Relaxed structures from a DFT study of an adlayer of SiH on Rh(111)

They can include metastable forms and reference structures, such as a clean host or a free molecule. Learned potentials proposed many of the starting structures, and made any amorphous part.

A slab (HRh64Si), relaxed in rev-vdW-DF2 with the first 32 atoms held:
66
Lattice="10.7803 0 0 -5.3901 9.336 0 0 0 25" pbc="T T F"
Rh 0 1.556 6
Rh 2.695 1.556 6
Rh 5.39 1.556 6
Rh 8.085 1.556 6
Rh -1.347 3.89 6
Rh 1.347 3.89 6
Rh 4.043 3.89 6
Rh 6.738 3.89 6
Rh -2.695 6.224 6
Rh 0 6.224 6
Rh 2.695 6.224 6
Rh 5.39 6.224 6
Rh -4.043 8.558 6
Rh -1.348 8.558 6
Rh 1.348 8.558 6
Rh 4.043 8.558 6
Rh 1.347 0.778 8.2
Rh 4.043 0.778 8.2
Rh 6.738 0.778 8.2
Rh 9.433 0.778 8.2
Rh 0 3.112 8.2
Rh 2.695 3.112 8.2
Rh 5.39 3.112 8.2
Rh 8.085 3.112 8.2
Rh -1.347 5.446 8.2
Rh 1.347 5.446 8.2
Rh 4.043 5.446 8.2
Rh 6.738 5.446 8.2
Rh -2.695 7.78 8.2
Rh 0 7.78 8.2
Rh 2.695 7.78 8.2
Rh 5.39 7.78 8.2
Rh 5.38 0 10.37
Rh 8.086 0 10.37
Rh 1.343 2.335 10.365
Rh 4.037 2.338 10.368
Rh 6.733 2.344 10.37
Rh 9.428 2.337 10.371
Rh -0.007 4.672 10.365
Rh 2.693 4.672 10.365
Rh 5.395 4.675 10.37
Rh 8.074 4.674 10.364
Rh -1.358 7.01 10.364
Rh 1.343 7.005 10.371
Rh 4.046 7.01 10.366
Rh 6.732 7.006 10.383
Rh -2.698 9.329 10.37
Rh 5.386 9.33 10.366
Rh -0.009 1.569 12.536
Rh 2.69 1.569 12.537
Rh 5.385 1.559 12.531
Rh 8.077 1.564 12.534
Rh -1.352 3.886 12.537
Rh 1.341 3.894 12.527
Rh 4.029 3.889 12.537
Rh 6.731 3.877 12.538
Rh 0.002 6.23 12.537
Rh 2.68 6.226 12.536
Rh -1.339 8.571 12.538
Rh 1.337 8.562 12.534
Rh 4.013 8.575 12.537
Rh -2.629 6.187 12.594
Rh 5.314 6.193 12.597
Rh -4.053 8.639 12.596
Si -4.042 7.003 14.217
H -4.04 7.005 15.718

A slab (HRh64Si), relaxed in rev-vdW-DF2 with the first 32 atoms held:
66
Lattice="10.7803 0 0 -5.3901 9.336 0 0 0 25" pbc="T T F"
Rh 0 1.556 6
Rh 2.695 1.556 6
Rh 5.39 1.556 6
Rh 8.085 1.556 6
Rh -1.347 3.89 6
Rh 1.347 3.89 6
Rh 4.043 3.89 6
Rh 6.738 3.89 6
Rh -2.695 6.224 6
Rh 0 6.224 6
Rh 2.695 6.224 6
Rh 5.39 6.224 6
Rh -4.043 8.558 6
Rh -1.348 8.558 6
Rh 1.348 8.558 6
Rh 4.043 8.558 6
Rh 1.347 0.778 8.2
Rh 4.043 0.778 8.2
Rh 6.738 0.778 8.2
Rh 9.433 0.778 8.2
Rh 0 3.112 8.2
Rh 2.695 3.112 8.2
Rh 5.39 3.112 8.2
Rh 8.085 3.112 8.2
Rh -1.347 5.446 8.2
Rh 1.347 5.446 8.2
Rh 4.043 5.446 8.2
Rh 6.738 5.446 8.2
Rh -2.695 7.78 8.2
Rh 0 7.78 8.2
Rh 2.695 7.78 8.2
Rh 5.39 7.78 8.2
Rh 1.336 2.341 10.349
Rh 0.003 0.002 10.369
Rh 2.699 0.008 10.382
Rh 5.378 0.007 10.379
Rh 8.074 0.004 10.369
Rh 4.038 2.327 10.382
Rh 6.739 2.341 10.351
Rh 9.428 2.337 10.37
Rh -0.005 4.671 10.37
Rh 2.695 4.665 10.369
Rh 5.382 4.665 10.37
Rh 8.081 4.671 10.369
Rh -4.044 7.011 10.37
Rh -1.352 6.998 10.351
Rh 1.339 7.01 10.369
Rh 4.037 7.006 10.363
Rh -0.01 1.561 12.53
Rh 8.077 1.562 12.531
Rh -1.356 3.895 12.534
Rh 1.339 3.897 12.53
Rh 4.033 3.917 12.55
Rh 6.731 3.894 12.529
Rh -2.701 6.228 12.529
Rh -0.009 6.228 12.531
Rh 2.688 6.227 12.529
Rh 5.383 6.228 12.53
Rh 4.036 8.563 12.529
Rh 2.637 1.59 12.609
Rh 5.428 1.581 12.605
Rh -1.35 8.514 12.604
Rh -4.071 8.553 12.55
Rh 1.36 8.551 12.55
Si 4.028 0.785 14.258
H 4.024 0.785 15.759

A slab (H4Rh64Si4), relaxed in rev-vdW-DF2 with the first 32 atoms held:
72
Lattice="10.7803 0 0 -5.3901 9.336 0 0 0 25" pbc="T T F"
Rh 0 1.556 6
Rh 2.695 1.556 6
Rh 5.39 1.556 6
Rh 8.085 1.556 6
Rh -1.347 3.89 6
Rh 1.347 3.89 6
Rh 4.043 3.89 6
Rh 6.738 3.89 6
Rh -2.695 6.224 6
Rh 0 6.224 6
Rh 2.695 6.224 6
Rh 5.39 6.224 6
Rh -4.043 8.558 6
Rh -1.348 8.558 6
Rh 1.348 8.558 6
Rh 4.043 8.558 6
Rh 1.347 0.778 8.2
Rh 4.043 0.778 8.2
Rh 6.738 0.778 8.2
Rh 9.433 0.778 8.2
Rh 0 3.112 8.2
Rh 2.695 3.112 8.2
Rh 5.39 3.112 8.2
Rh 8.085 3.112 8.2
Rh -1.347 5.446 8.2
Rh 1.347 5.446 8.2
Rh 4.043 5.446 8.2
Rh 6.738 5.446 8.2
Rh -2.695 7.78 8.2
Rh 0 7.78 8.2
Rh 2.695 7.78 8.2
Rh 5.39 7.78 8.2
Rh -1.358 7 10.347
Rh -0.001 0.017 10.384
Rh 2.693 0.008 10.375
Rh 5.396 0.018 10.365
Rh 8.08 0.01 10.385
Rh 1.336 2.32 10.358
Rh 4.048 2.325 10.382
Rh 6.729 2.326 10.394
Rh 9.407 2.313 10.387
Rh -0.013 4.661 10.365
Rh 2.699 4.67 10.37
Rh 5.383 4.675 10.369
Rh 8.084 4.667 10.366
Rh -4.044 7.031 10.385
Rh 1.352 7.006 10.354
Rh 4.047 7.026 10.387
Rh -1.345 3.922 12.537
Rh 1.335 3.919 12.533
Rh 4.02 3.924 12.543
Rh -2.686 6.212 12.532
Rh 0.004 6.205 12.526
Rh 2.693 6.207 12.531
Rh 5.393 6.224 12.539
Rh 5.313 1.537 12.646
Rh -0.009 1.661 12.591
Rh 2.671 1.666 12.589
Rh 6.724 3.982 12.575
Rh -1.278 8.487 12.552
Rh 1.293 8.501 12.555
Rh 8.091 1.597 12.742
Rh -3.99 8.527 12.707
Rh 4.048 8.512 12.683
Si 2.971 0.11 14.245
Si 0.029 0.114 14.296
Si 6.6 2.509 14.29
Si 2.549 9.194 14.305
H 3.034 0.165 15.745
H 0.015 0.227 15.793
H 6.529 2.545 15.791
H 2.469 9.149 15.803

A slab (H4Rh64Si4), relaxed in rev-vdW-DF2 with the first 32 atoms held:
72
Lattice="10.7803 0 0 -5.3901 9.336 0 0 0 25" pbc="T T F"
Rh 0 1.556 6
Rh 2.695 1.556 6
Rh 5.39 1.556 6
Rh 8.085 1.556 6
Rh -1.347 3.89 6
Rh 1.347 3.89 6
Rh 4.043 3.89 6
Rh 6.738 3.89 6
Rh -2.695 6.224 6
Rh 0 6.224 6
Rh 2.695 6.224 6
Rh 5.39 6.224 6
Rh -4.043 8.558 6
Rh -1.348 8.558 6
Rh 1.348 8.558 6
Rh 4.043 8.558 6
Rh 1.347 0.778 8.2
Rh 4.043 0.778 8.2
Rh 6.738 0.778 8.2
Rh 9.433 0.778 8.2
Rh 0 3.112 8.2
Rh 2.695 3.112 8.2
Rh 5.39 3.112 8.2
Rh 8.085 3.112 8.2
Rh -1.347 5.446 8.2
Rh 1.347 5.446 8.2
Rh 4.043 5.446 8.2
Rh 6.738 5.446 8.2
Rh -2.695 7.78 8.2
Rh 0 7.78 8.2
Rh 2.695 7.78 8.2
Rh 5.39 7.78 8.2
Rh 0.008 0.007 10.369
Rh 2.705 0.004 10.386
Rh 5.389 0.004 10.399
Rh -1.349 2.35 10.378
Rh 1.332 2.341 10.35
Rh 4.048 2.328 10.381
Rh 6.74 2.342 10.374
Rh -2.683 4.668 10.373
Rh -0.014 4.668 10.39
Rh 2.697 4.666 10.357
Rh 5.381 4.657 10.36
Rh -4.035 7.011 10.36
Rh -1.358 6.993 10.385
Rh 1.319 7 10.395
Rh 4.03 7 10.368
Rh 2.672 9.332 10.359
Rh 0.011 1.542 12.539
Rh 4.03 3.929 12.544
Rh 2.716 6.231 12.536
Rh 5.373 6.235 12.531
Rh 1.398 8.536 12.543
Rh 4.048 8.547 12.528
Rh -4.089 8.563 12.543
Rh 8.165 1.492 12.581
Rh 2.647 1.58 12.6
Rh -1.409 3.851 12.632
Rh 1.422 3.854 12.566
Rh 6.709 3.97 12.58
Rh -2.776 6.22 12.59
Rh 5.412 1.571 12.696
Rh 0.048 6.229 12.712
Rh -1.351 8.589 12.673
Si 3.965 0.869 14.327
Si 6.919 2.423 14.252
Si 0.074 4.487 14.273
Si -1.459 6.993 14.301
H 3.925 0.869 15.828
H 6.967 2.453 15.754
H 0.07 4.403 15.774
H -1.542 6.978 15.801

A slab (H4Rh64Si4), relaxed in rev-vdW-DF2 with the first 32 atoms held:
72
Lattice="10.7803 0 0 -5.3901 9.336 0 0 0 25" pbc="T T F"
Rh 0 1.556 6
Rh 2.695 1.556 6
Rh 5.39 1.556 6
Rh 8.085 1.556 6
Rh -1.347 3.89 6
Rh 1.347 3.89 6
Rh 4.043 3.89 6
Rh 6.738 3.89 6
Rh -2.695 6.224 6
Rh 0 6.224 6
Rh 2.695 6.224 6
Rh 5.39 6.224 6
Rh -4.043 8.558 6
Rh -1.348 8.558 6
Rh 1.348 8.558 6
Rh 4.043 8.558 6
Rh 1.347 0.778 8.2
Rh 4.043 0.778 8.2
Rh 6.738 0.778 8.2
Rh 9.433 0.778 8.2
Rh 0 3.112 8.2
Rh 2.695 3.112 8.2
Rh 5.39 3.112 8.2
Rh 8.085 3.112 8.2
Rh -1.347 5.446 8.2
Rh 1.347 5.446 8.2
Rh 4.043 5.446 8.2
Rh 6.738 5.446 8.2
Rh -2.695 7.78 8.2
Rh 0 7.78 8.2
Rh 2.695 7.78 8.2
Rh 5.39 7.78 8.2
Rh 0.005 0.007 10.367
Rh 5.393 0.017 10.391
Rh -1.348 2.348 10.374
Rh 1.346 2.344 10.368
Rh 4.046 2.339 10.374
Rh 6.732 2.343 10.38
Rh -2.683 4.667 10.377
Rh -0.009 4.665 10.397
Rh 2.688 4.663 10.361
Rh 5.388 4.654 10.356
Rh -4.036 7.003 10.362
Rh -1.353 7.005 10.388
Rh 1.323 6.998 10.399
Rh 4.031 6.995 10.37
Rh -2.684 9.332 10.364
Rh 2.673 9.331 10.357
Rh -0.001 1.537 12.54
Rh 2.705 6.245 12.541
Rh 5.37 6.242 12.536
Rh 4.045 8.545 12.525
Rh -4.072 8.567 12.535
Rh 1.367 8.554 12.54
Rh 2.622 1.518 12.572
Rh 8.167 1.488 12.575
Rh -1.41 3.851 12.631
Rh 1.399 3.859 12.602
Rh 4.032 3.979 12.591
Rh 6.716 3.977 12.584
Rh -2.781 6.223 12.605
Rh -1.357 8.623 12.585
Rh 5.407 1.54 12.718
Rh 0.029 6.247 12.713
Si 3.882 2.389 14.256
Si 6.951 2.413 14.252
Si 0.035 4.534 14.285
Si -1.465 7.109 14.275
H 3.824 2.446 15.756
H 7.007 2.483 15.752
H 0.019 4.456 15.787
H -1.533 7.13 15.776

A slab (H4Rh64Si4), relaxed in rev-vdW-DF2 with the first 32 atoms held:
72
Lattice="10.7803 0 0 -5.3901 9.336 0 0 0 25" pbc="T T F"
Rh 0 1.556 6
Rh 2.695 1.556 6
Rh 5.39 1.556 6
Rh 8.085 1.556 6
Rh -1.347 3.89 6
Rh 1.347 3.89 6
Rh 4.043 3.89 6
Rh 6.738 3.89 6
Rh -2.695 6.224 6
Rh 0 6.224 6
Rh 2.695 6.224 6
Rh 5.39 6.224 6
Rh -4.043 8.558 6
Rh -1.348 8.558 6
Rh 1.348 8.558 6
Rh 4.043 8.558 6
Rh 1.347 0.778 8.2
Rh 4.043 0.778 8.2
Rh 6.738 0.778 8.2
Rh 9.433 0.778 8.2
Rh 0 3.112 8.2
Rh 2.695 3.112 8.2
Rh 5.39 3.112 8.2
Rh 8.085 3.112 8.2
Rh -1.347 5.446 8.2
Rh 1.347 5.446 8.2
Rh 4.043 5.446 8.2
Rh 6.738 5.446 8.2
Rh -2.695 7.78 8.2
Rh 0 7.78 8.2
Rh 2.695 7.78 8.2
Rh 5.39 7.78 8.2
Rh 0.012 0.006 10.363
Rh 2.697 0.014 10.384
Rh 5.381 0.015 10.385
Rh 8.072 0.006 10.363
Rh -1.348 2.347 10.365
Rh 1.341 2.341 10.373
Rh 4.048 2.339 10.402
Rh 6.733 2.341 10.381
Rh -0.014 4.659 10.371
Rh 2.705 4.66 10.364
Rh 5.376 4.659 10.385
Rh 8.072 4.655 10.397
Rh -4.039 7.006 10.366
Rh -1.36 6.993 10.354
Rh 1.347 7.009 10.37
Rh 4.035 7.001 10.364
Rh -0.013 6.239 12.528
Rh -2.685 6.251 12.53
Rh 2.668 6.251 12.537
Rh -4.062 8.548 12.54
Rh 1.368 8.534 12.544
Rh 4.039 8.572 12.532
Rh -0.049 1.534 12.591
Rh 8.142 1.517 12.578
Rh -1.351 3.918 12.55
Rh 3.976 3.916 12.611
Rh 1.326 3.985 12.587
Rh 5.378 6.323 12.576
Rh -1.344 8.5 12.606
Rh 5.391 1.535 12.685
Rh 2.679 1.558 12.69
Rh 6.766 3.934 12.703
Si 4.02 0.67 14.328
Si 6.88 2.272 14.305
Si 1.24 2.434 14.268
Si 5.293 4.823 14.272
H 4.018 0.655 15.83
H 6.888 2.223 15.806
H 1.213 2.461 15.771
H 5.227 4.822 15.774

A slab (H6Rh64Si6), relaxed in rev-vdW-DF2 with the first 32 atoms held:
76
Lattice="10.7803 0 0 -5.3901 9.336 0 0 0 25" pbc="T T F"
Rh 0 1.556 6
Rh 2.695 1.556 6
Rh 5.39 1.556 6
Rh 8.085 1.556 6
Rh -1.347 3.89 6
Rh 1.347 3.89 6
Rh 4.043 3.89 6
Rh 6.738 3.89 6
Rh -2.695 6.224 6
Rh 0 6.224 6
Rh 2.695 6.224 6
Rh 5.39 6.224 6
Rh -4.043 8.558 6
Rh -1.348 8.558 6
Rh 1.348 8.558 6
Rh 4.043 8.558 6
Rh 1.347 0.778 8.2
Rh 4.043 0.778 8.2
Rh 6.738 0.778 8.2
Rh 9.433 0.778 8.2
Rh 0 3.112 8.2
Rh 2.695 3.112 8.2
Rh 5.39 3.112 8.2
Rh 8.085 3.112 8.2
Rh -1.347 5.446 8.2
Rh 1.347 5.446 8.2
Rh 4.043 5.446 8.2
Rh 6.738 5.446 8.2
Rh -2.695 7.78 8.2
Rh 0 7.78 8.2
Rh 2.695 7.78 8.2
Rh 5.39 7.78 8.2
Rh 5.405 0.014 10.392
Rh 1.347 2.335 10.376
Rh 4.04 2.343 10.388
Rh 6.74 2.337 10.383
Rh 9.43 2.336 10.374
Rh -2.685 4.667 10.368
Rh -0.006 4.665 10.389
Rh 2.695 4.67 10.371
Rh 5.38 4.66 10.366
Rh -4.046 7.013 10.362
Rh -1.356 7.005 10.383
Rh 1.326 7.01 10.393
Rh 4.041 6.999 10.388
Rh -5.386 9.333 10.39
Rh -2.697 9.334 10.374
Rh 2.699 9.318 10.389
Rh 1.336 8.564 12.543
Rh 2.64 1.533 12.59
Rh 8.123 1.524 12.586
Rh -0.011 1.614 12.589
Rh -1.41 3.865 12.612
Rh 1.39 3.869 12.594
Rh 4.032 3.958 12.619
Rh 6.731 3.955 12.588
Rh -2.761 6.202 12.595
Rh 2.629 6.21 12.581
Rh 5.431 6.196 12.591
Rh -3.995 8.532 12.619
Rh -1.345 8.622 12.582
Rh 5.398 1.538 12.734
Rh 0 6.249 12.731
Rh 4.009 8.562 12.726
Si 0.104 0.11 14.286
Si 3.887 2.38 14.286
Si 6.915 2.416 14.284
Si 0.028 4.519 14.286
Si 4.004 6.812 14.281
Si -1.508 7.13 14.283
H 0.187 0.146 15.787
H 3.811 2.431 15.789
H 6.983 2.483 15.785
H 0.012 4.425 15.788
H 4.025 6.728 15.783
H -1.59 7.16 15.784

A slab (H6Rh64Si6), relaxed in rev-vdW-DF2 with the first 32 atoms held:
76
Lattice="10.7803 0 0 -5.3901 9.336 0 0 0 25" pbc="T T F"
Rh 0 1.556 6
Rh 2.695 1.556 6
Rh 5.39 1.556 6
Rh 8.085 1.556 6
Rh -1.347 3.89 6
Rh 1.347 3.89 6
Rh 4.043 3.89 6
Rh 6.738 3.89 6
Rh -2.695 6.224 6
Rh 0 6.224 6
Rh 2.695 6.224 6
Rh 5.39 6.224 6
Rh -4.043 8.558 6
Rh -1.348 8.558 6
Rh 1.348 8.558 6
Rh 4.043 8.558 6
Rh 1.347 0.778 8.2
Rh 4.043 0.778 8.2
Rh 6.738 0.778 8.2
Rh 9.433 0.778 8.2
Rh 0 3.112 8.2
Rh 2.695 3.112 8.2
Rh 5.39 3.112 8.2
Rh 8.085 3.112 8.2
Rh -1.347 5.446 8.2
Rh 1.347 5.446 8.2
Rh 4.043 5.446 8.2
Rh 6.738 5.446 8.2
Rh -2.695 7.78 8.2
Rh 0 7.78 8.2
Rh 2.695 7.78 8.2
Rh 5.39 7.78 8.2
Rh 1.352 7.02 10.349
Rh 4.045 7.003 10.349
Rh 0.003 0.001 10.391
Rh 5.384 0.007 10.389
Rh 8.09 0.009 10.388
Rh 1.339 2.344 10.371
Rh 4.04 2.33 10.394
Rh 6.734 2.35 10.379
Rh 9.433 2.327 10.389
Rh -2.688 4.667 10.394
Rh -0.02 4.661 10.376
Rh 2.701 4.657 10.362
Rh 5.391 4.661 10.363
Rh -4.049 7.02 10.373
Rh -1.361 6.993 10.373
Rh -2.698 9.335 10.392
Rh 4.017 3.943 12.538
Rh 2.68 6.236 12.517
Rh 1.346 8.513 12.544
Rh -1.358 3.897 12.623
Rh 6.698 3.935 12.588
Rh 1.356 3.964 12.602
Rh 5.309 6.197 12.575
Rh 0.047 6.256 12.586
Rh -1.325 8.53 12.603
Rh 4.016 8.504 12.615
Rh -4.051 8.577 12.626
Rh 8.082 1.548 12.68
Rh -0.018 1.557 12.651
Rh 2.691 1.567 12.68
Rh 5.377 1.551 12.693
Rh -2.698 6.225 12.677
Si 4.012 0.681 14.336
Si 9.437 0.681 14.325
Si 1.32 2.453 14.303
Si 6.741 2.452 14.314
Si -1.249 5.475 14.3
Si 6.609 6.989 14.278
H 3.99 0.651 15.839
H 9.465 0.678 15.828
H 1.296 2.474 15.807
H 6.756 2.504 15.818
H -1.235 5.467 15.804
H 6.581 6.988 15.783

A slab (H6Rh64Si6), relaxed in rev-vdW-DF2 with the first 32 atoms held:
76
Lattice="10.7803 0 0 -5.3901 9.336 0 0 0 25" pbc="T T F"
Rh 0 1.556 6
Rh 2.695 1.556 6
Rh 5.39 1.556 6
Rh 8.085 1.556 6
Rh -1.347 3.89 6
Rh 1.347 3.89 6
Rh 4.043 3.89 6
Rh 6.738 3.89 6
Rh -2.695 6.224 6
Rh 0 6.224 6
Rh 2.695 6.224 6
Rh 5.39 6.224 6
Rh -4.043 8.558 6
Rh -1.348 8.558 6
Rh 1.348 8.558 6
Rh 4.043 8.558 6
Rh 1.347 0.778 8.2
Rh 4.043 0.778 8.2
Rh 6.738 0.778 8.2
Rh 9.433 0.778 8.2
Rh 0 3.112 8.2
Rh 2.695 3.112 8.2
Rh 5.39 3.112 8.2
Rh 8.085 3.112 8.2
Rh -1.347 5.446 8.2
Rh 1.347 5.446 8.2
Rh 4.043 5.446 8.2
Rh 6.738 5.446 8.2
Rh -2.695 7.78 8.2
Rh 0 7.78 8.2
Rh 2.695 7.78 8.2
Rh 5.39 7.78 8.2
Rh 0.007 0.008 10.382
Rh 2.695 0.003 10.372
Rh 5.401 0.01 10.386
Rh -1.343 2.334 10.37
Rh 4.036 2.335 10.38
Rh 6.742 2.337 10.373
Rh 1.355 2.353 10.391
Rh -2.684 4.665 10.367
Rh -0.006 4.668 10.394
Rh 2.688 4.671 10.381
Rh 5.37 4.657 10.386
Rh -1.352 7.006 10.385
Rh 1.318 6.993 10.389
Rh 4.054 6.996 10.369
Rh 6.734 7.002 10.371
Rh 2.689 9.332 10.356
Rh 5.386 6.23 12.546
Rh 1.365 8.558 12.536
Rh 2.641 1.526 12.57
Rh 8.144 1.506 12.585
Rh -0.004 1.596 12.602
Rh -1.419 3.857 12.585
Rh 6.728 3.966 12.579
Rh -2.769 6.206 12.6
Rh 2.69 6.31 12.567
Rh -4.005 8.528 12.628
Rh 3.997 8.532 12.602
Rh -1.343 8.625 12.582
Rh 5.438 1.52 12.695
Rh 1.35 3.868 12.712
Rh 4.078 3.906 12.707
Rh 0.002 6.261 12.768
Si 10.766 0.002 14.254
Si 3.953 2.176 14.304
Si 6.938 2.431 14.264
Si -0.141 4.522 14.332
Si 2.757 4.876 14.314
Si -1.544 7.156 14.291
H -0.01 0.018 15.759
H 3.87 2.148 15.805
H 6.993 2.482 15.767
H -0.231 4.459 15.831
H 2.741 4.948 15.815
H -1.636 7.199 15.792

A slab (H6Rh64Si6), relaxed in rev-vdW-DF2 with the first 32 atoms held:
76
Lattice="10.7803 0 0 -5.3901 9.336 0 0 0 25" pbc="T T F"
Rh 0 1.556 6
Rh 2.695 1.556 6
Rh 5.39 1.556 6
Rh 8.085 1.556 6
Rh -1.347 3.89 6
Rh 1.347 3.89 6
Rh 4.043 3.89 6
Rh 6.738 3.89 6
Rh -2.695 6.224 6
Rh 0 6.224 6
Rh 2.695 6.224 6
Rh 5.39 6.224 6
Rh -4.043 8.558 6
Rh -1.348 8.558 6
Rh 1.348 8.558 6
Rh 4.043 8.558 6
Rh 1.347 0.778 8.2
Rh 4.043 0.778 8.2
Rh 6.738 0.778 8.2
Rh 9.433 0.778 8.2
Rh 0 3.112 8.2
Rh 2.695 3.112 8.2
Rh 5.39 3.112 8.2
Rh 8.085 3.112 8.2
Rh -1.347 5.446 8.2
Rh 1.347 5.446 8.2
Rh 4.043 5.446 8.2
Rh 6.738 5.446 8.2
Rh -2.695 7.78 8.2
Rh 0 7.78 8.2
Rh 2.695 7.78 8.2
Rh 5.39 7.78 8.2
Rh 8.093 0.001 10.4
Rh 10.77 0.001 10.399
Rh 1.345 2.347 10.378
Rh 4.039 2.349 10.367
Rh 6.731 2.346 10.376
Rh 9.43 2.33 10.385
Rh -2.685 4.668 10.39
Rh -0.011 4.671 10.391
Rh 2.691 4.663 10.368
Rh 5.393 4.663 10.369
Rh -1.351 7.005 10.395
Rh 1.351 7.013 10.381
Rh 4.042 7.009 10.358
Rh 6.727 7.014 10.376
Rh -2.696 9.327 10.361
Rh -0.002 9.329 10.363
Rh 4.034 3.906 12.545
Rh -1.36 8.608 12.537
Rh 2.74 1.529 12.589
Rh 5.33 1.536 12.588
Rh -1.355 3.894 12.593
Rh 1.366 3.931 12.612
Rh 6.706 3.937 12.611
Rh 2.742 6.191 12.573
Rh 5.331 6.197 12.574
Rh 4.034 8.521 12.644
Rh -4.026 8.603 12.615
Rh 1.315 8.604 12.603
Rh -0.005 1.565 12.668
Rh 8.073 1.568 12.678
Rh -2.709 6.241 12.703
Rh -0.003 6.239 12.697
Si 9.423 0.732 14.333
Si 1.449 2.364 14.279
Si 6.619 2.37 14.281
Si -1.355 5.375 14.341
Si 1.484 7.049 14.274
Si 6.587 7.044 14.284
H 9.426 0.717 15.836
H 1.46 2.373 15.784
H 6.606 2.382 15.786
H -1.356 5.316 15.843
H 1.539 7.073 15.778
H 6.534 7.06 15.787

A slab (H8Rh64Si8), relaxed in rev-vdW-DF2 with the first 32 atoms held:
80
Lattice="10.7803 0 0 -5.3901 9.336 0 0 0 25" pbc="T T F"
Rh 0 1.556 6
Rh 2.695 1.556 6
Rh 5.39 1.556 6
Rh 8.085 1.556 6
Rh -1.347 3.89 6
Rh 1.347 3.89 6
Rh 4.043 3.89 6
Rh 6.738 3.89 6
Rh -2.695 6.224 6
Rh 0 6.224 6
Rh 2.695 6.224 6
Rh 5.39 6.224 6
Rh -4.043 8.558 6
Rh -1.348 8.558 6
Rh 1.348 8.558 6
Rh 4.043 8.558 6
Rh 1.347 0.778 8.2
Rh 4.043 0.778 8.2
Rh 6.738 0.778 8.2
Rh 9.433 0.778 8.2
Rh 0 3.112 8.2
Rh 2.695 3.112 8.2
Rh 5.39 3.112 8.2
Rh 8.085 3.112 8.2
Rh -1.347 5.446 8.2
Rh 1.347 5.446 8.2
Rh 4.043 5.446 8.2
Rh 6.738 5.446 8.2
Rh -2.695 7.78 8.2
Rh 0 7.78 8.2
Rh 2.695 7.78 8.2
Rh 5.39 7.78 8.2
Rh 2.7 0.003 10.38
Rh 8.089 -0.001 10.387
Rh 10.773 0.002 10.381
Rh 4.047 2.335 10.386
Rh 6.731 2.345 10.378
Rh 9.43 2.332 10.379
Rh 1.345 2.352 10.366
Rh -0.015 4.668 10.383
Rh 2.692 4.671 10.355
Rh 5.387 4.663 10.38
Rh 8.072 4.663 10.409
Rh -4.047 7.013 10.368
Rh -1.35 6.994 10.38
Rh 1.356 7.01 10.377
Rh 4.047 6.993 10.375
Rh -0.006 9.335 10.387
Rh 8.111 1.548 12.649
Rh -1.342 3.886 12.607
Rh 1.355 3.932 12.588
Rh 3.981 3.891 12.56
Rh 2.726 6.204 12.592
Rh 4.034 8.533 12.602
Rh -4.043 8.6 12.582
Rh -1.348 8.55 12.592
Rh 1.35 8.575 12.618
Rh 5.382 1.542 12.677
Rh -0.001 1.565 12.662
Rh 2.698 1.56 12.681
Rh 6.741 3.908 12.745
Rh -2.678 6.236 12.668
Rh 0.007 6.225 12.682
Rh 5.364 6.268 12.655
Si 4.028 0.68 14.338
Si 9.457 0.687 14.326
Si 1.347 2.452 14.316
Si 5.154 4.703 14.312
Si -1.349 5.381 14.338
Si 1.455 7.032 14.298
Si -4.027 7.144 14.309
Si 6.787 2.261 14.358
H 4.023 0.654 15.843
H 9.443 0.682 15.831
H 1.334 2.488 15.821
H 5.075 4.669 15.816
H -1.362 5.363 15.843
H 1.486 7.04 15.805
H -4 7.173 15.815
H 6.795 2.191 15.86

A slab (H8Rh64Si8), relaxed in rev-vdW-DF2 with the first 32 atoms held:
80
Lattice="10.7803 0 0 -5.3901 9.336 0 0 0 25" pbc="T T F"
Rh 0 1.556 6
Rh 2.695 1.556 6
Rh 5.39 1.556 6
Rh 8.085 1.556 6
Rh -1.347 3.89 6
Rh 1.347 3.89 6
Rh 4.043 3.89 6
Rh 6.738 3.89 6
Rh -2.695 6.224 6
Rh 0 6.224 6
Rh 2.695 6.224 6
Rh 5.39 6.224 6
Rh -4.043 8.558 6
Rh -1.348 8.558 6
Rh 1.348 8.558 6
Rh 4.043 8.558 6
Rh 1.347 0.778 8.2
Rh 4.043 0.778 8.2
Rh 6.738 0.778 8.2
Rh 9.433 0.778 8.2
Rh 0 3.112 8.2
Rh 2.695 3.112 8.2
Rh 5.39 3.112 8.2
Rh 8.085 3.112 8.2
Rh -1.347 5.446 8.2
Rh 1.347 5.446 8.2
Rh 4.043 5.446 8.2
Rh 6.738 5.446 8.2
Rh -2.695 7.78 8.2
Rh 0 7.78 8.2
Rh 2.695 7.78 8.2
Rh 5.39 7.78 8.2
Rh 2.698 0.001 10.384
Rh 5.385 0.001 10.381
Rh 1.342 2.348 10.367
Rh 4.04 2.344 10.391
Rh 6.735 2.348 10.369
Rh 9.431 2.317 10.376
Rh -2.689 4.66 10.373
Rh -0.009 4.66 10.374
Rh 2.702 4.678 10.384
Rh 5.383 4.678 10.387
Rh -4.053 7.021 10.368
Rh -1.352 6.995 10.373
Rh 1.348 7.023 10.37
Rh 4.039 7.005 10.384
Rh 2.695 9.333 10.389
Rh 5.385 9.331 10.391
Rh 4.036 3.91 12.543
Rh -1.35 3.856 12.593
Rh 1.361 3.906 12.585
Rh 6.721 3.905 12.582
Rh -2.68 6.198 12.63
Rh -0.023 6.196 12.627
Rh -1.349 8.544 12.607
Rh -4.029 8.579 12.588
Rh 1.33 8.58 12.592
Rh -0.001 1.552 12.663
Rh 2.701 1.558 12.69
Rh 5.374 1.557 12.682
Rh 8.079 1.552 12.668
Rh 2.669 6.175 12.685
Rh 5.412 6.173 12.693
Rh 4.042 8.555 12.692
Si 4.038 0.689 14.345
Si 1.343 2.438 14.32
Si 6.729 2.434 14.318
Si -1.353 5.344 14.313
Si -3.92 7.086 14.308
Si 1.219 7.082 14.306
Si 9.428 0.796 14.36
Si 4.037 6.925 14.358
H 1.325 2.467 15.825
H 6.745 2.463 15.824
H -1.356 5.358 15.817
H -3.86 7.13 15.812
H 1.161 7.122 15.81
H 4.036 0.668 15.851
H 9.426 0.814 15.863
H 4.035 6.97 15.861
